Relaxed surfaces of InVO4 (P-1)

Miller indices refer to the conventional cell with roughly a = 4.7 Å, b = 5.7 Å, c = 5.1 Å, alpha = 85.1°, beta = 91.7°, gamma = 84.2°. A slab's termination, or an adsorbate's site, needn't be the most stable one. Unless it was free, the lattice is the bulk crystal's, which may come from another functional.

A (010) slab (4 In, 16 O and 4 V atoms), relaxed in r2SCAN:
24
Lattice="4.7477 0 0 -0.1478 5.0513 0 0 0 24.5362" pbc="T T F"
O 0.54 4.343 7.217
O 3.362 2.302 7.283
In 1.968 0.767 7.995
V 4.29 3.35 8.217
O 0.908 2.282 8.88
O 3.258 4.675 8.867
O 1.102 0.09 10.04
O 3.753 2.679 10.042
V 0.262 1.506 10.662
In 2.526 4.082 11.027
O 1.383 2.315 11.644
O 3.818 0.718 11.668
O 3.8 3.241 12.892
O 1.365 4.838 12.868
In 2.656 1.474 13.51
V 0.173 4.05 13.874
O 4.228 0.415 14.496
O 1.43 2.877 14.494
O 1.925 0.881 15.669
O 4.274 3.274 15.656
V 0.892 2.206 16.319
In 3.214 4.789 16.541
O 4.642 1.213 17.319
O 1.821 3.254 17.254

A (010) slab (4 In, 16 O and 4 V atoms), relaxed in r2SCAN:
24
Lattice="4.7477 0 0 -0.1478 5.0513 0 0 0 24.7081" pbc="T T F"
O 3.491 2.155 7.246
O 0.423 4.785 7.203
V 4.41 0.939 8.007
In 1.914 3.482 8.305
O 3.191 0.074 8.917
O 0.905 1.77 8.92
O 0.745 4.258 10.137
O 3.249 2.65 10.174
In 2.037 0.897 10.715
V 4.296 3.506 11.195
O 0.846 2.253 11.77
O 3.415 4.92 11.754
O 3.754 2.798 12.938
O 1.185 0.131 12.954
V 0.303 1.546 13.513
In 2.563 4.154 13.993
O 1.351 2.401 14.534
O 3.855 0.794 14.571
O 3.695 3.281 15.788
O 1.408 4.977 15.791
In 2.686 1.569 16.403
V 0.19 4.113 16.701
O 4.177 0.266 17.505
O 1.108 2.897 17.462

A (11-1) slab (16 In, 64 O and 16 V atoms), relaxed in r2SCAN:
96
Lattice="7.0577 0 0 -2.3506 12.8275 0 0 0 25.6792" pbc="T T F"
O 5.976 1.531 6.81
O 1.272 7.945 6.81
O -0.08 4.296 6.973
O 2.273 10.709 6.973
O 3.218 0.089 7.209
O 5.572 6.503 7.209
O 1.847 2.48 7.543
O 4.2 8.894 7.543
O 4.199 4.053 7.625
O -0.505 10.466 7.625
In 4.023 1.955 7.679
In -0.682 8.369 7.679
V 0.217 1.7 7.884
V 5.794 5.01 7.919
V 2.57 8.113 7.884
V 1.09 11.424 7.919
In 1.999 4.536 8.084
In 4.353 10.949 8.084
O 0.517 0.1 8.474
O 2.87 6.514 8.474
O 0.327 5.425 9.008
O 2.681 11.839 9.008
O 6.558 2.615 9.101
O 1.854 9.029 9.101
O 3.979 1.736 9.789
O 5.287 5.329 9.828
O -0.725 8.15 9.789
O 0.583 11.743 9.828
O 2.667 4.036 10.178
O 5.02 10.45 10.178
In 3.548 5.981 10.749
In -1.156 12.394 10.749
O 1.463 1.682 10.822
V -0.151 5.701 10.803
O 3.817 8.096 10.822
V 2.203 12.115 10.803
O 6.13 0.127 10.984
V 2.998 2.548 10.969
O 1.426 6.541 10.984
V 5.351 8.962 10.969
In 6.333 2.219 11.136
In 1.629 8.633 11.136
O 0.111 4.198 11.575
O 2.464 10.612 11.575
O 3.597 0.236 11.929
O -1.107 6.65 11.929
O 4.579 2.959 11.952
O -0.125 9.373 11.952
O 2.507 2.983 12.845
O 4.861 9.396 12.845
O 3.49 5.706 12.868
O -1.214 12.119 12.868
O -0.082 1.743 13.222
O 2.272 8.157 13.222
In 0.753 3.722 13.66
In 3.107 10.136 13.66
V 4.089 3.393 13.828
O 0.957 5.814 13.814
V -0.615 9.807 13.828
O 3.31 12.228 13.814
V 0.18 0.24 13.993
O 5.623 4.259 13.975
In -1.165 6.375 14.048
V 2.534 6.654 13.993
O 0.919 10.673 13.975
In 1.188 12.788 14.048
O 4.42 1.906 14.619
O -0.284 8.319 14.619
O 1.8 0.612 14.969
O 3.108 4.206 15.007
O 4.154 7.026 14.969
O -1.596 10.619 15.007
O 0.529 3.326 15.696
O 2.883 9.74 15.696
O 6.76 0.516 15.789
O 2.056 6.929 15.789
O -0.487 5.841 16.324
O 1.866 12.255 16.324
In 5.088 1.406 16.713
In 0.384 7.82 16.713
V 1.293 0.931 16.878
V -0.187 4.242 16.913
V 3.646 7.345 16.878
V 2.166 10.655 16.913
In 3.064 3.986 17.118
In -1.64 10.4 17.118
O 2.888 1.889 17.172
O 5.241 8.303 17.172
O 5.24 3.462 17.254
O 0.536 9.875 17.254
O 3.869 5.852 17.588
O -0.835 12.266 17.588
O 0.109 1.646 17.824
O 2.463 8.06 17.824
O 1.111 4.41 17.987
O 3.465 10.824 17.987

A (111) slab (8 In, 32 O and 8 V atoms), relaxed in r2SCAN:
48
Lattice="7.0343 0 0 3.2611 6.2591 0 0 0 27.1852" pbc="T T F"
O 9.453 5.396 7.332
O 2.728 1.934 8.243
O 4.782 3.737 8.321
O 6.072 1.596 8.698
V 9.35 5.831 8.835
V 4.289 2.224 8.931
O 4.299 0.135 9.025
In 5.818 5.371 9.131
In 7.953 2.293 9.287
O 0.794 0.047 9.408
O 9 4.255 9.682
O 3.993 2.446 10.618
O 6.457 3.932 10.572
O 1.278 2.035 11.344
O 6.26 0.25 11.536
In 2.509 3.859 11.706
O 2.787 0.016 11.832
V 0.854 0.484 12.105
V 6.209 4.364 12.192
O 4.291 4.854 12.159
In 4.484 1.15 12.275
O 7.863 4.593 12.756
O 5.777 2.814 12.907
O 3.008 2.544 13.44
O 0.679 0.839 13.746
O 4.944 0.569 14.278
O 6.119 5.05 14.429
In 6.237 2.233 14.911
O 2.657 4.789 15.026
V 7.774 5.278 14.993
V 2.833 2.899 15.08
O 7.934 3.367 15.354
In 4.439 5.784 15.479
O 4.462 3.133 15.649
O 2.41 1.348 15.842
O 6.728 0.937 16.567
O 7.526 5.71 16.613
O 4.983 5.387 17.503
O 2.894 3.336 17.777
In 2.768 1.09 17.899
In 8.165 4.271 18.054
O 6.422 3.249 18.16
V 6.433 1.159 18.254
V 4.632 3.812 18.351
O 4.649 1.787 18.488
O 0.959 1.449 18.942
O 9.201 5.906 18.864
O 4.529 4.246 19.854
